Relaxed surfaces of Sb8Se3 (R-3m)

Miller indices refer to the conventional cell with roughly a = 4.3 Å, c = 63.1 Å. A slab's termination, or an adsorbate's site, needn't be the most stable one. Unless it was free, the lattice is the bulk crystal's, which may come from another functional.

A (0 1 -1 11) slab (24 Sb and 9 Se atoms), relaxed in RPBE with the first 11 atoms held:
33
Lattice="4.2047 0 0 2.1024 25.0024 0 0 0 21.0241" pbc="T T F"
Se 4.205 11.583 10.219
Sb 4.205 16.296 10.325
Sb 2.102 9.664 10.442
Sb 4.205 21.001 10.425
Sb 2.102 0.705 10.526
Se 4.205 7.501 10.512
Sb 2.102 14.297 10.498
Sb 2.102 5.338 10.582
Sb 2.102 19.003 10.599
Sb 2.102 23.708 10.699
Se 4.205 3.42 10.805
Sb 4.205 16.67 7.344
Sb 4.205 11.827 7.37
Se 2.102 13.586 7.424
Sb 4.205 21.446 7.424
Se 2.102 5.565 7.467
Sb 4.205 7.351 7.536
Sb 2.102 18.602 7.507
Sb 2.102 1.107 7.602
Sb 2.102 23.368 7.599
Se 2.102 9.546 7.745
Sb 4.205 3.041 7.812
Sb 4.205 11.961 13.212
Se 2.102 5.457 13.279
Sb 2.102 13.895 13.422
Sb 4.205 16.637 13.425
Sb 4.205 7.651 13.488
Sb 4.205 21.403 13.517
Se 2.102 1.416 13.6
Se 2.102 9.437 13.557
Sb 2.102 18.559 13.6
Sb 4.205 3.175 13.654
Sb 2.102 23.334 13.68

A (0 1 -1 11) slab (24 Sb and 9 Se atoms), relaxed in RPBE with the first 20 atoms held:
33
Lattice="4.2047 0 0 2.1024 25.0024 0 0 0 21.0241" pbc="T T F"
Sb 4.205 11.827 6.12
Sb 4.205 16.67 6.094
Se 2.102 5.565 6.217
Se 2.102 13.586 6.174
Sb 4.205 21.446 6.174
Sb 4.205 7.351 6.286
Sb 2.102 18.602 6.257
Sb 2.102 23.368 6.349
Sb 2.102 1.107 6.352
Se 2.102 9.546 6.495
Sb 4.205 3.041 6.562
Se 4.205 11.583 8.969
Sb 4.205 16.296 9.075
Sb 2.102 9.664 9.192
Sb 2.102 14.297 9.248
Sb 4.205 21.001 9.175
Sb 2.102 0.705 9.276
Sb 2.102 5.338 9.332
Se 4.205 7.501 9.262
Sb 2.102 19.003 9.349
Sb 2.102 23.683 9.35
Se 4.205 3.34 9.399
Se 2.102 5.402 12.014
Sb 4.205 11.947 11.964
Sb 4.205 7.618 12.238
Sb 2.102 13.88 12.173
Sb 4.205 16.636 12.174
Se 2.102 1.37 12.319
Sb 4.205 3.119 12.348
Se 2.102 9.399 12.316
Sb 4.205 21.414 12.256
Sb 2.102 18.558 12.35
Sb 2.102 23.343 12.364

A (0 1 -1 11) slab with H added as an adsorbate (1 H, 48 Sb and 18 Se atoms), relaxed in RPBE with the first 40 atoms held:
67
Lattice="8.4095 0 0 2.1024 25.0024 0 0 0 21.0241" pbc="T T F"
Sb 4.205 11.827 6.12
Sb 8.409 11.827 6.12
Sb 4.205 16.67 6.094
Sb 8.409 16.67 6.094
Se 2.102 5.565 6.217
Se 6.307 5.565 6.217
Se 2.102 13.586 6.174
Se 6.307 13.586 6.174
Sb 4.205 21.446 6.174
Sb 8.409 21.446 6.174
Sb 4.205 7.351 6.286
Sb 8.409 7.351 6.286
Sb 2.102 18.602 6.257
Sb 6.307 18.602 6.257
Sb 2.102 23.368 6.349
Sb 6.307 23.368 6.349
Sb 2.102 1.107 6.352
Sb 6.307 1.107 6.352
Se 2.102 9.546 6.495
Se 6.307 9.546 6.495
Sb 4.205 3.041 6.562
Sb 8.409 3.041 6.562
Se 4.205 11.583 8.969
Se 8.409 11.583 8.969
Sb 4.205 16.296 9.075
Sb 8.409 16.296 9.075
Sb 2.102 9.664 9.192
Sb 6.307 9.664 9.192
Sb 2.102 14.297 9.248
Sb 6.307 14.297 9.248
Sb 4.205 21.001 9.175
Sb 8.409 21.001 9.175
Sb 2.102 0.705 9.276
Sb 6.307 0.705 9.276
Sb 2.102 5.338 9.332
Sb 6.307 5.338 9.332
Se 4.205 7.501 9.262
Se 8.409 7.501 9.262
Sb 2.102 19.003 9.349
Sb 6.307 19.003 9.349
Se 4.206 3.342 9.412
Se 8.41 3.342 9.408
Sb 2.103 23.685 9.361
Sb 6.308 23.686 9.36
Se 2.105 5.412 12.015
Se 6.301 5.413 12.015
Sb 8.407 12.059 11.989
Sb 4.203 7.654 12.234
Sb 2.06 14.025 12.194
Sb 6.344 14.025 12.193
Sb 4.209 16.708 12.202
Sb 8.414 16.707 12.236
Se 2.099 1.378 12.306
Se 6.307 1.375 12.305
Sb 4.205 3.136 12.337
Sb 8.41 3.125 12.341
Sb 8.408 7.645 12.251
Se 2.095 9.436 12.293
Se 6.311 9.435 12.292
Sb 4.205 21.413 12.271
Sb 8.41 21.417 12.273
Sb 4.203 12.072 12.44
Sb 2.11 18.626 12.361
Sb 6.308 18.627 12.36
Sb 2.105 23.348 12.37
Sb 6.309 23.346 12.37
H 4.2 12.212 14.18

A (0 1 -1 11) slab with H added as an adsorbate (1 H, 48 Sb and 18 Se atoms), relaxed in RPBE with the first 40 atoms held:
67
Lattice="8.4095 0 0 2.1024 25.0024 0 0 0 21.0241" pbc="T T F"
Sb 4.205 11.827 6.12
Sb 8.409 11.827 6.12
Sb 4.205 16.67 6.094
Sb 8.409 16.67 6.094
Se 2.102 5.565 6.217
Se 6.307 5.565 6.217
Se 2.102 13.586 6.174
Se 6.307 13.586 6.174
Sb 4.205 21.446 6.174
Sb 8.409 21.446 6.174
Sb 4.205 7.351 6.286
Sb 8.409 7.351 6.286
Sb 2.102 18.602 6.257
Sb 6.307 18.602 6.257
Sb 2.102 23.368 6.349
Sb 6.307 23.368 6.349
Sb 2.102 1.107 6.352
Sb 6.307 1.107 6.352
Se 2.102 9.546 6.495
Se 6.307 9.546 6.495
Sb 4.205 3.041 6.562
Sb 8.409 3.041 6.562
Se 4.205 11.583 8.969
Se 8.409 11.583 8.969
Sb 4.205 16.296 9.075
Sb 8.409 16.296 9.075
Sb 2.102 9.664 9.192
Sb 6.307 9.664 9.192
Sb 2.102 14.297 9.248
Sb 6.307 14.297 9.248
Sb 4.205 21.001 9.175
Sb 8.409 21.001 9.175
Sb 2.102 0.705 9.276
Sb 6.307 0.705 9.276
Sb 2.102 5.338 9.332
Sb 6.307 5.338 9.332
Se 4.205 7.501 9.262
Se 8.409 7.501 9.262
Sb 2.102 19.003 9.349
Sb 6.307 19.003 9.349
Se 4.207 3.344 9.414
Se 8.41 3.341 9.409
Sb 2.104 23.686 9.361
Sb 6.307 23.685 9.359
H 4.207 11.593 11.366
Se 2.075 5.422 12.017
Se 6.334 5.423 12.017
Sb 8.407 12.087 12.045
Sb 8.409 7.64 12.249
Sb 4.204 7.69 12.242
Sb 2.053 14.063 12.211
Sb 6.35 14.062 12.21
Sb 4.207 16.72 12.212
Se 2.111 1.38 12.306
Se 6.298 1.379 12.307
Sb 4.206 3.105 12.342
Sb 8.411 3.166 12.333
Se 6.3 9.449 12.297
Se 2.107 9.452 12.294
Sb 8.411 16.719 12.256
Sb 4.205 21.42 12.273
Sb 8.409 21.422 12.275
Sb 2.108 18.639 12.359
Sb 6.307 18.64 12.359
Sb 2.104 23.353 12.368
Sb 6.308 23.353 12.368
Sb 4.202 12.226 12.969

A (0 1 -1 11) slab (48 Sb and 18 Se atoms), relaxed in RPBE with the first 40 atoms held:
66
Lattice="8.4095 0 0 2.1024 25.0024 0 0 0 21.0241" pbc="T T F"
Sb 4.205 11.827 6.12
Sb 8.409 11.827 6.12
Sb 4.205 16.67 6.094
Sb 8.409 16.67 6.094
Se 2.102 5.565 6.217
Se 6.307 5.565 6.217
Se 2.102 13.586 6.174
Se 6.307 13.586 6.174
Sb 4.205 21.446 6.174
Sb 8.409 21.446 6.174
Sb 4.205 7.351 6.286
Sb 8.409 7.351 6.286
Sb 2.102 18.602 6.257
Sb 6.307 18.602 6.257
Sb 2.102 23.368 6.349
Sb 6.307 23.368 6.349
Sb 2.102 1.107 6.352
Sb 6.307 1.107 6.352
Se 2.102 9.546 6.495
Se 6.307 9.546 6.495
Sb 4.205 3.041 6.562
Sb 8.409 3.041 6.562
Se 4.205 11.583 8.969
Se 8.409 11.583 8.969
Sb 4.205 16.296 9.075
Sb 8.409 16.296 9.075
Sb 2.102 9.664 9.192
Sb 6.307 9.664 9.192
Sb 2.102 14.297 9.248
Sb 6.307 14.297 9.248
Sb 4.205 21.001 9.175
Sb 8.409 21.001 9.175
Sb 2.102 0.705 9.276
Sb 6.307 0.705 9.276
Sb 2.102 5.338 9.332
Sb 6.307 5.338 9.332
Se 4.205 7.501 9.262
Se 8.409 7.501 9.262
Sb 2.102 19.003 9.349
Sb 6.307 19.003 9.349
Se 4.205 3.342 9.404
Se 8.41 3.343 9.406
Sb 2.103 23.684 9.363
Sb 6.307 23.685 9.363
Se 2.104 5.399 12.015
Se 6.301 5.4 12.015
Sb 4.202 11.956 11.972
Sb 8.407 11.962 11.98
Sb 4.203 7.624 12.243
Sb 8.408 7.627 12.241
Sb 2.102 13.896 12.17
Sb 6.301 13.895 12.17
Sb 4.208 16.656 12.203
Sb 8.412 16.655 12.207
Se 2.099 1.368 12.302
Se 6.306 1.368 12.302
Sb 4.204 3.127 12.34
Sb 8.41 3.118 12.347
Se 2.099 9.412 12.312
Se 6.308 9.412 12.312
Sb 4.205 21.399 12.273
Sb 8.409 21.399 12.273
Sb 2.105 18.579 12.356
Sb 6.311 18.579 12.356
Sb 2.104 23.33 12.374
Sb 6.309 23.331 12.374

A (0 1 -1 11) slab with N added as an adsorbate (1 N, 48 Sb and 18 Se atoms), relaxed in RPBE with the first 40 atoms held:
67
Lattice="8.4095 0 0 2.1024 25.0024 0 0 0 21.0241" pbc="T T F"
Sb 4.205 11.827 6.12
Sb 8.409 11.827 6.12
Sb 4.205 16.67 6.094
Sb 8.409 16.67 6.094
Se 2.102 5.565 6.217
Se 6.307 5.565 6.217
Se 2.102 13.586 6.174
Se 6.307 13.586 6.174
Sb 4.205 21.446 6.174
Sb 8.409 21.446 6.174
Sb 4.205 7.351 6.286
Sb 8.409 7.351 6.286
Sb 2.102 18.602 6.257
Sb 6.307 18.602 6.257
Sb 2.102 23.368 6.349
Sb 6.307 23.368 6.349
Sb 2.102 1.107 6.352
Sb 6.307 1.107 6.352
Se 2.102 9.546 6.495
Se 6.307 9.546 6.495
Sb 4.205 3.041 6.562
Sb 8.409 3.041 6.562
Se 4.205 11.583 8.969
Se 8.409 11.583 8.969
Sb 4.205 16.296 9.075
Sb 8.409 16.296 9.075
Sb 2.102 9.664 9.192
Sb 6.307 9.664 9.192
Sb 2.102 14.297 9.248
Sb 6.307 14.297 9.248
Sb 4.205 21.001 9.175
Sb 8.409 21.001 9.175
Sb 2.102 0.705 9.276
Sb 6.307 0.705 9.276
Sb 2.102 5.338 9.332
Sb 6.307 5.338 9.332
Se 4.205 7.501 9.262
Se 8.409 7.501 9.262
Sb 2.102 19.003 9.349
Sb 6.307 19.003 9.349
Se 4.235 3.379 9.433
Sb 2.103 23.686 9.362
Sb 6.305 23.68 9.364
Se 8.412 3.359 9.476
Sb 4.096 12.208 11.943
Se 2.055 5.424 12.044
Se 6.416 5.624 12.052
Sb 8.842 11.022 12.138
Sb 4.189 16.638 12.217
Sb 8.36 16.747 12.182
Se 6.285 1.373 12.292
Sb 6.599 14.024 12.282
Sb 1.845 14.119 12.31
Sb 4.193 21.395 12.257
Sb 8.393 21.392 12.264
Se 2.164 1.435 12.417
Sb 4.263 3.003 12.417
Sb 8.559 3.365 12.362
Sb 8.345 7.432 12.362
Se 6.549 9.641 12.354
Sb 2.136 18.587 12.416
Sb 6.225 18.608 12.422
Sb 2.084 23.318 12.388
Sb 6.301 23.327 12.384
N 8.423 13.021 12.587
Sb 3.522 9.577 12.841
Se 1.424 10.083 14.386

A (0 1 -1 11) slab with N added as an adsorbate (1 N, 48 Sb and 18 Se atoms), relaxed in RPBE with the first 40 atoms held:
67
Lattice="8.4095 0 0 2.1024 25.0024 0 0 0 21.0241" pbc="T T F"
Sb 4.205 11.827 6.12
Sb 8.409 11.827 6.12
Sb 4.205 16.67 6.094
Sb 8.409 16.67 6.094
Se 2.102 5.565 6.217
Se 6.307 5.565 6.217
Se 2.102 13.586 6.174
Se 6.307 13.586 6.174
Sb 4.205 21.446 6.174
Sb 8.409 21.446 6.174
Sb 4.205 7.351 6.286
Sb 8.409 7.351 6.286
Sb 2.102 18.602 6.257
Sb 6.307 18.602 6.257
Sb 2.102 23.368 6.349
Sb 6.307 23.368 6.349
Sb 2.102 1.107 6.352
Sb 6.307 1.107 6.352
Se 2.102 9.546 6.495
Se 6.307 9.546 6.495
Sb 4.205 3.041 6.562
Sb 8.409 3.041 6.562
Se 4.205 11.583 8.969
Se 8.409 11.583 8.969
Sb 4.205 16.296 9.075
Sb 8.409 16.296 9.075
Sb 2.102 9.664 9.192
Sb 6.307 9.664 9.192
Sb 2.102 14.297 9.248
Sb 6.307 14.297 9.248
Sb 4.205 21.001 9.175
Sb 8.409 21.001 9.175
Sb 2.102 0.705 9.276
Sb 6.307 0.705 9.276
Sb 2.102 5.338 9.332
Sb 6.307 5.338 9.332
Se 4.205 7.501 9.262
Se 8.409 7.501 9.262
Sb 2.102 19.003 9.349
Sb 6.307 19.003 9.349
Se 4.206 3.366 9.434
Se 8.409 3.352 9.39
Sb 2.105 23.68 9.365
Sb 6.305 23.685 9.373
Sb 4.266 11.929 11.912
Se 2.194 5.491 11.962
Se 6.213 5.493 11.962
Se 2.054 1.424 12.142
Se 6.357 1.417 12.139
Sb 6.514 13.851 12.232
Sb 4.205 16.568 12.192
Sb 8.432 16.635 12.178
Sb 4.205 21.395 12.244
Sb 8.421 21.399 12.245
Sb 8.407 3.104 12.277
Sb 4.197 3.586 12.258
Sb 1.832 13.788 12.259
N 8.357 12.777 12.37
Sb 2.142 18.524 12.395
Sb 6.282 18.508 12.393
Sb 2.107 23.347 12.374
Sb 6.312 23.324 12.379
Sb 8.328 10.708 12.629
Sb 5.989 10.284 14.477
Se 1.642 10.485 14.598
Se 6.711 12.025 16.265
Sb 8.209 9.91 16.372

A (0 1 -1 11) slab (96 Sb and 36 Se atoms), relaxed in r2SCAN+D4 with the first 22 atoms held:
132
Lattice="4.2047 0 0 0 50.0048 0 0 0 32.7522" pbc="T T F"
Se 0 7.644 16.376
Se 2.102 32.646 16.376
Sb 0 12.391 16.503
Sb 2.102 37.394 16.503
Sb 2.102 5.756 16.619
Sb 0 17.094 16.602
Sb 0 30.759 16.619
Sb 2.102 42.096 16.602
Se 0 3.612 16.701
Sb 2.102 10.425 16.697
Sb 0 21.801 16.704
Se 2.102 28.614 16.701
Sb 0 35.427 16.697
Sb 2.102 46.804 16.704
Sb 2.102 1.467 16.782
Sb 2.102 15.133 16.799
Sb 0 26.47 16.782
Sb 0 40.135 16.799
Sb 2.102 19.835 16.898
Sb 0 44.837 16.898
Se 2.102 24.582 17.025
Se 0 49.585 17.025
Se 2.102 11.772 7.325
Se 0 39.142 7.359
Sb 2.102 18.997 7.529
Sb 2.102 37.461 7.459
Sb 0 17.094 7.623
Sb 0 21.846 7.647
Sb 2.102 32.965 7.607
Sb 0 43.793 7.601
Sb 2.102 46.616 7.605
Sb 0 48.538 7.638
Sb 2.102 23.762 7.714
Se 0 35.002 7.716
Sb 2.102 41.879 7.663
Sb 2.102 1.332 7.807
Sb 2.102 28.465 7.796
Sb 0 3.355 7.935
Sb 0 26.502 7.876
Se 0 31.102 7.854
Se 2.102 5.819 8.048
Sb 0 8.397 8.066
Sb 0 13.281 8.442
Sb 2.102 10.02 9.285
Se 2.102 37.159 10.124
Sb 0 35.244 10.332
Se 2.102 29.049 10.423
Se 2.102 33.106 10.355
Se 0 3.611 10.549
Sb 2.102 5.66 10.532
Sb 0 16.83 10.542
Sb 2.102 19.456 10.518
Sb 0 21.431 10.5
Sb 0 30.942 10.549
Sb 2.102 46.285 10.474
Sb 2.102 0.96 10.596
Se 0 7.669 10.601
Se 0 12.029 10.581
Sb 2.102 14.843 10.601
Sb 2.102 41.663 10.579
Sb 0 44.317 10.55
Sb 0 48.981 10.6
Sb 2.102 24.209 10.714
Sb 0 26.199 10.726
Sb 0 39.718 10.699
Sb 0 12.599 13.62
Sb 2.102 14.577 13.612
Sb 0 17.361 13.634
Sb 2.102 19.288 13.603
Sb 2.102 32.853 13.645
Sb 2.102 37.552 13.626
Sb 0 39.528 13.63
Sb 0 48.847 13.606
Sb 0 7.959 13.709
Se 2.102 9.705 13.736
Se 0 34.639 13.717
Sb 2.102 42.298 13.693
Sb 0 44.23 13.7
Sb 0 21.994 13.794
Sb 2.102 23.936 13.758
Sb 2.102 46.926 13.759
Sb 2.102 28.464 13.863
Se 0 30.538 13.907
Se 2.102 1.546 14.031
Sb 0 3.407 13.969
Se 2.102 5.54 14.013
Se 0 26.569 14.099
Se 2.102 1.541 19.839
Sb 2.102 10.357 19.799
Sb 0 17.776 19.804
Sb 2.102 19.734 19.789
Sb 2.102 33.367 19.808
Sb 0 35.351 19.795
Sb 0 8.378 19.866
Sb 0 13.18 19.948
Sb 2.102 38.166 19.948
Sb 0 40.133 19.948
Sb 2.102 42.851 19.883
Sb 0 44.833 19.91
Sb 2.102 15.144 19.952
Sb 2.102 28.645 19.953
Sb 2.102 24.331 20.084
Se 0 26.476 20.096
Se 0 30.538 20.075
Se 2.102 47.501 20.09
Sb 0 49.487 20.134
Sb 0 3.59 20.193
Se 2.102 5.567 20.195
Se 0 22.398 20.171
Se 2.102 28.44 22.647
Se 0 3.53 22.741
Sb 0 8.077 22.693
Sb 2.102 10.878 22.68
Sb 0 17.585 22.721
Sb 0 31.087 22.703
Sb 2.102 33.054 22.656
Sb 0 35.836 22.705
Se 0 45.424 22.72
Sb 2.102 6.092 22.767
Sb 0 12.813 22.783
Se 2.102 24.522 22.789
Sb 0 26.546 22.821
Sb 2.102 37.774 22.785
Sb 2.102 42.564 22.77
Sb 2.102 47.241 22.756
Se 0 49.387 22.789
Sb 2.102 15.681 22.906
Sb 0 22.117 22.855
Sb 0 40.641 22.877
Se 2.102 20.432 22.995
Sb 2.102 1.566 23.375
Se 2.102 1.74 25.724

A (01-18) slab (64 Sb and 24 Se atoms), relaxed in r2SCAN+D4 with the first 30 atoms held:
88
Lattice="8.4095 0 0 0 23.2624 0 0 0 27.5159" pbc="T T F"
Sb 2.102 13.066 11.806
Sb 6.307 13.066 11.806
Sb 0 10.31 11.876
Sb 4.205 10.31 11.876
Sb 2.102 8.392 12.331
Sb 6.307 8.392 12.331
Sb 0 5.636 12.401
Sb 4.205 5.636 12.401
Se 0 0.914 12.903
Se 4.205 0.914 12.903
Sb 2.102 3.712 12.853
Sb 6.307 3.712 12.853
Sb 2.102 22.337 13.394
Sb 6.307 22.337 13.394
Se 0 20.222 13.758
Se 4.205 20.222 13.758
Sb 2.102 18.108 14.122
Sb 6.307 18.108 14.122
Se 0 16.269 14.613
Se 4.205 16.269 14.613
Sb 2.102 13.47 14.663
Sb 6.307 13.47 14.663
Sb 0 11.546 15.115
Sb 4.205 11.546 15.115
Sb 2.102 8.79 15.185
Sb 6.307 8.79 15.185
Sb 0 6.872 15.64
Sb 4.205 6.872 15.64
Sb 2.102 4.116 15.709
Sb 6.307 4.116 15.709
Se 0 0.298 7.33
Sb 1.93 21.698 7.639
Sb 6.48 21.698 7.639
Se 0 19.884 7.89
Se 4.205 19.651 8.036
Sb 2.093 16.987 8.349
Sb 6.317 16.987 8.349
Sb 0 15.024 8.603
Sb 4.205 15.044 8.57
Sb 2.097 12.255 8.921
Sb 6.313 12.255 8.921
Sb 0 10.332 8.983
Sb 4.205 10.341 8.983
Sb 2.105 7.551 9.395
Sb 6.304 7.551 9.395
Sb 0 5.643 9.514
Sb 4.205 5.639 9.513
Se 2.141 2.67 9.952
Se 6.268 2.67 9.952
Sb 0 0.928 10.132
Sb 4.205 0.979 10.163
Se 2.054 21.913 10.494
Se 6.356 21.913 10.494
Sb 4.205 19.768 10.58
Se 2.101 17.856 10.877
Se 6.308 17.856 10.877
Sb 0 19.905 10.879
Sb 4.205 15.034 11.436
Sb 0 15.031 11.453
Sb 0 2.148 16.08
Sb 4.205 2.151 16.063
Sb 4.205 20.54 16.637
Se 2.104 22.589 16.638
Se 6.306 22.589 16.638
Sb 0 20.676 16.936
Se 2.151 18.532 17.022
Se 6.258 18.532 17.022
Sb 0 16.203 17.353
Sb 4.205 16.254 17.384
Se 2.064 14.512 17.564
Se 6.346 14.512 17.564
Sb 0 11.543 18.003
Sb 4.205 11.539 18.002
Sb 2.1 9.632 18.121
Sb 6.31 9.632 18.121
Sb 0 6.842 18.533
Sb 4.205 6.85 18.533
Sb 2.108 4.927 18.595
Sb 6.301 4.927 18.595
Sb 0 2.138 18.946
Sb 4.205 2.159 18.913
Sb 2.112 0.195 19.167
Sb 6.298 0.195 19.167
Se 0 20.794 19.48
Se 4.205 20.56 19.626
Sb 2.275 18.746 19.877
Sb 6.135 18.746 19.877
Se 4.205 16.884 20.186

A (01-18) slab (96 Sb and 36 Se atoms), relaxed in r2SCAN+D4 with the first 30 atoms held:
132
Lattice="8.4095 0 0 0 23.2624 0 0 0 34.1339" pbc="T T F"
Sb 0 11.546 15.115
Sb 4.205 11.546 15.115
Sb 2.102 8.79 15.185
Sb 6.307 8.79 15.185
Sb 0 6.872 15.64
Sb 4.205 6.872 15.64
Sb 2.102 4.116 15.709
Sb 6.307 4.116 15.709
Sb 0 2.192 16.162
Sb 4.205 2.192 16.162
Se 2.102 22.656 16.212
Se 6.307 22.656 16.212
Sb 0 20.817 16.703
Sb 4.205 20.817 16.703
Se 2.102 18.702 17.067
Se 6.307 18.702 17.067
Sb 0 16.588 17.431
Sb 4.205 16.588 17.431
Se 2.102 14.749 17.922
Se 6.307 14.749 17.922
Sb 0 11.95 17.972
Sb 4.205 11.95 17.972
Sb 2.102 10.026 18.424
Sb 6.307 10.026 18.424
Sb 0 7.27 18.494
Sb 4.205 7.27 18.494
Sb 2.102 5.352 18.949
Sb 6.307 5.352 18.949
Sb 0 2.596 19.018
Sb 4.205 2.596 19.018
Se 0 0.48 7.412
Se 0 20.024 7.524
Sb 1.979 21.798 7.632
Sb 6.43 21.798 7.632
Se 4.205 19.792 7.885
Sb 2.088 17.115 8.323
Sb 6.322 17.115 8.323
Sb 0 15.146 8.621
Sb 4.205 15.168 8.571
Sb 2.1 12.302 8.72
Sb 6.31 12.302 8.72
Sb 0 10.408 9.009
Sb 4.205 10.404 9.008
Sb 2.096 7.511 9.239
Sb 6.313 7.511 9.239
Sb 0 5.622 9.615
Sb 4.205 5.635 9.617
Se 2.172 2.772 9.664
Se 6.238 2.772 9.664
Sb 0 1.107 10.005
Sb 4.205 1.111 10.046
Se 2.005 21.96 10.321
Se 6.405 21.96 10.321
Sb 4.205 19.88 10.518
Sb 0 19.887 10.684
Se 2.152 17.937 10.843
Se 6.257 17.937 10.843
Sb 4.205 15.141 11.427
Sb 0 15.139 11.464
Sb 2.103 13.169 11.629
Sb 6.306 13.169 11.629
Sb 0 10.397 11.892
Sb 4.205 10.384 11.883
Sb 2.098 8.436 12.133
Sb 6.311 8.436 12.133
Sb 0 5.727 12.527
Sb 4.205 5.712 12.527
Se 4.205 0.983 12.846
Sb 2.096 3.782 12.839
Sb 6.313 3.782 12.839
Se 0 0.908 13.156
Se 0 20.194 13.415
Sb 2.086 22.408 13.391
Sb 6.323 22.408 13.391
Se 4.205 20.19 13.644
Sb 2.144 18.175 14.206
Sb 6.266 18.175 14.206
Sb 2.102 13.442 14.696
Sb 6.308 13.442 14.696
Se 4.205 16.331 14.749
Se 0 16.342 14.799
Se 0 21.062 19.335
Sb 2.102 0.7 19.438
Sb 6.308 0.7 19.438
Se 4.205 21.073 19.385
Sb 2.144 19.229 19.928
Sb 6.266 19.229 19.928
Se 4.205 17.215 20.49
Sb 2.086 14.997 20.742
Sb 6.323 14.997 20.742
Se 0 17.211 20.719
Se 0 13.234 20.978
Sb 2.096 10.36 21.295
Sb 6.313 10.36 21.295
Se 4.205 13.159 21.288
Sb 0 8.415 21.607
Sb 4.205 8.43 21.607
Sb 2.098 5.706 22.001
Sb 6.311 5.706 22.001
Sb 0 3.746 22.241
Sb 4.205 3.758 22.25
Sb 2.103 0.973 22.505
Sb 6.306 0.973 22.505
Sb 0 22.266 22.67
Sb 4.205 22.264 22.707
Se 2.152 19.468 23.291
Se 6.257 19.468 23.291
Sb 0 17.518 23.45
Sb 4.205 17.525 23.616
Se 2.005 15.444 23.813
Se 6.405 15.444 23.813
Sb 0 13.035 24.129
Sb 4.205 13.031 24.088
Sb 0 8.52 24.519
Sb 4.205 8.507 24.517
Se 2.172 11.371 24.47
Se 6.238 11.371 24.47
Sb 2.096 6.631 24.895
Sb 6.313 6.631 24.895
Sb 0 3.735 25.125
Sb 4.205 3.738 25.126
Sb 2.1 1.84 25.414
Sb 6.31 1.84 25.414
Sb 0 22.258 25.513
Sb 4.205 22.237 25.563
Sb 2.088 20.289 25.811
Sb 6.322 20.289 25.811
Se 4.205 17.613 26.248
Sb 1.979 15.607 26.502
Sb 6.43 15.607 26.502
Se 0 17.381 26.61
Se 0 13.662 26.722

A (0 2 -2 13) slab (56 Sb and 21 Se atoms), relaxed in r2SCAN+D4 with the first 33 atoms held:
77
Lattice="4.2047 0 0 2.1024 45.1263 0 0 0 27.671" pbc="T T F"
Sb 4.205 2.99 11.415
Se 4.205 16.894 11.422
Sb 2.102 34.131 11.378
Sb 2.102 1.111 12.009
Sb 2.102 15.096 12.047
Se 4.205 32.333 12.002
Sb 2.102 29.545 12.257
Sb 2.102 43.493 12.281
Se 4.205 13.013 12.565
Sb 4.205 27.66 12.849
Sb 4.205 41.608 12.873
Sb 2.102 10.931 13.083
Sb 2.102 24.916 13.121
Se 2.102 38.82 13.128
Se 4.205 9.133 13.708
Sb 4.205 23.037 13.715
Sb 4.205 37.022 13.752
Sb 2.102 6.346 13.963
Sb 2.102 20.293 13.986
Se 2.102 34.94 14.271
Sb 4.205 4.46 14.555
Sb 4.205 18.408 14.578
Sb 2.102 1.716 14.826
Se 2.102 15.62 14.834
Sb 4.205 32.857 14.789
Se 2.102 31.06 15.414
Sb 2.102 44.964 15.421
Sb 4.205 13.823 15.458
Sb 4.205 28.272 15.669
Sb 4.205 42.22 15.692
Se 2.102 11.74 15.976
Sb 2.102 26.387 16.261
Sb 2.102 40.334 16.284
Sb 2.102 9.727 7.615
Sb 4.205 7.776 7.752
Sb 2.102 4.7 8.116
Se 2.102 18.161 8.241
Sb 4.205 2.826 8.496
Sb 4.205 16.579 8.737
Sb 2.102 0.01 9.124
Se 2.102 14.218 9.429
Sb 2.102 29.549 9.415
Sb 4.205 31.535 9.434
Sb 2.102 43.241 9.391
Sb 4.205 12.328 9.71
Sb 4.205 26.661 10.001
Se 4.205 40.17 10.016
Sb 2.102 24.768 10.179
Se 2.102 10.398 10.284
Sb 2.102 38.531 10.454
Sb 4.205 7.699 10.614
Sb 4.205 21.956 10.761
Sb 2.102 5.747 10.948
Sb 2.102 20.077 11.058
Se 4.205 36.173 11.261
Sb 4.205 9.605 16.597
Sb 4.205 23.289 16.658
Sb 2.102 21.407 16.861
Se 4.205 37.66 16.876
Se 2.102 7.745 17.062
Sb 2.102 35.723 17.14
Se 4.205 33.729 17.295
Sb 4.205 4.694 17.438
Sb 4.205 18.648 17.395
Sb 2.102 16.709 17.577
Sb 2.102 2.803 17.749
Se 4.205 14.242 18.108
Sb 2.102 31.384 18.087
Sb 4.205 0.036 18.31
Se 4.205 29.77 18.523
Sb 4.205 43.267 18.561
Sb 2.102 12.416 18.697
Sb 2.102 40.496 19.139
Se 4.205 10.477 19.186
Sb 4.205 38.513 19.356
Sb 2.102 8.109 19.779
Se 4.205 6.532 20.275
